Relaxed crystal structures

KW2O6 (P4/m), relaxed in r2SCAN:
{"group": "P4/m", "cell": {"a": 12.312, "c": 3.836}, "sites": [["K", "1a", 0, 0, 0], ["K", "4j", 0.1747, 0.6684, 0], ["W", "2f", 0, 0.5, 0.5], ["W", "4k", 0.0794, 0.2112, 0.5], ["W", "4k", 0.5715, 0.2945, 0.5], ["O", "2e", 0, 0.5, 0], ["O", "4j", 0.0782, 0.2088, 0], ["O", "4j", 0.5743, 0.2929, 0], ["O", "4k", 0.2886, 0.7888, 0.5], ["O", "4k", 0.3438, 0.0023, 0.5], ["O", "4k", 0.8465, 0.5006, 0.5], ["O", "4k", 0.1423, 0.069, 0.5], ["O", "4k", 0.6435, 0.4307, 0.5]]}

GaSb2O6 (P42/mnm), relaxed in r2SCAN:
{"group": "P4_2/mnm", "cell": {"a": 4.715, "c": 9.468}, "sites": [["Ga", "2a", 0, 0, 0], ["Sb", "4e", 0, 0, 0.3329], ["O", "4f", 0.3026, 0.3026, 0], ["O", "8j", 0.3077, 0.3077, 0.336]]}

CaW2O6 (Pmn21), relaxed in r2SCAN:
{"group": "Pmn2_1", "cell": {"a": 7.703, "b": 5.43, "c": 5.405}, "sites": [["Ca", "2a", 0, 0.775, 0.995], ["W", "4b", 0.2501, 0.748, 0.4955], ["O", "2a", 0, 0.2446, 0.0296], ["O", "2a", 0, 0.7438, 0.4538], ["O", "4b", 0.2338, 0.0303, 0.7149], ["O", "4b", 0.2277, 0.5353, 0.7813]]}

YTa2O6 (Pmn21), relaxed in r2SCAN:
{"group": "Pmn2_1", "cell": {"a": 7.806, "b": 5.587, "c": 5.321}, "sites": [["Y", "2a", 0, 0.8278, 0.99], ["Ta", "4b", 0.2515, 0.7353, 0.4911], ["O", "2a", 0, 0.234, 0.0599], ["O", "2a", 0, 0.7222, 0.4023], ["O", "4b", 0.2199, 0.0344, 0.7116], ["O", "4b", 0.1987, 0.5681, 0.8185]]}

NaW2O6 (I4/mmm), relaxed in r2SCAN:
{"group": "I4/mmm", "cell": {"a": 7.644, "c": 7.623}, "sites": [["Na", "2a", 0, 0, 0], ["Na", "2b", 0, 0, 0.5], ["W", "8f", 0.25, 0.25, 0.25], ["O", "8h", 0.2713, 0.2713, 0], ["O", "16n", 0, 0.2462, 0.2288]]}

NaMo2O6 (Fm-3m), relaxed in r2SCAN:
{"group": "Fm-3m", "cell": {"a": 7.648}, "sites": [["Na", "4a", 0, 0, 0], ["Mo", "8c", 0.25, 0.25, 0.25], ["O", "24d", 0, 0.25, 0.25]]}

NaW2O6 (P4/m), relaxed in r2SCAN:
{"group": "P4/m", "cell": {"a": 12.234, "c": 3.82}, "sites": [["Na", "1a", 0, 0, 0], ["Na", "4j", 0.1911, 0.6365, 0], ["W", "2f", 0, 0.5, 0.5], ["W", "4k", 0.0794, 0.2075, 0.5], ["W", "4k", 0.5772, 0.2946, 0.5], ["O", "2e", 0, 0.5, 0], ["O", "4j", 0.0799, 0.2047, 0], ["O", "4j", 0.5775, 0.2924, 0], ["O", "4k", 0.285, 0.7836, 0.5], ["O", "4k", 0.3445, -0.0024, 0.5], ["O", "4k", 0.8437, 0.4946, 0.5], ["O", "4k", 0.1408, 0.0643, 0.5], ["O", "4k", 0.6436, 0.4324, 0.5]]}
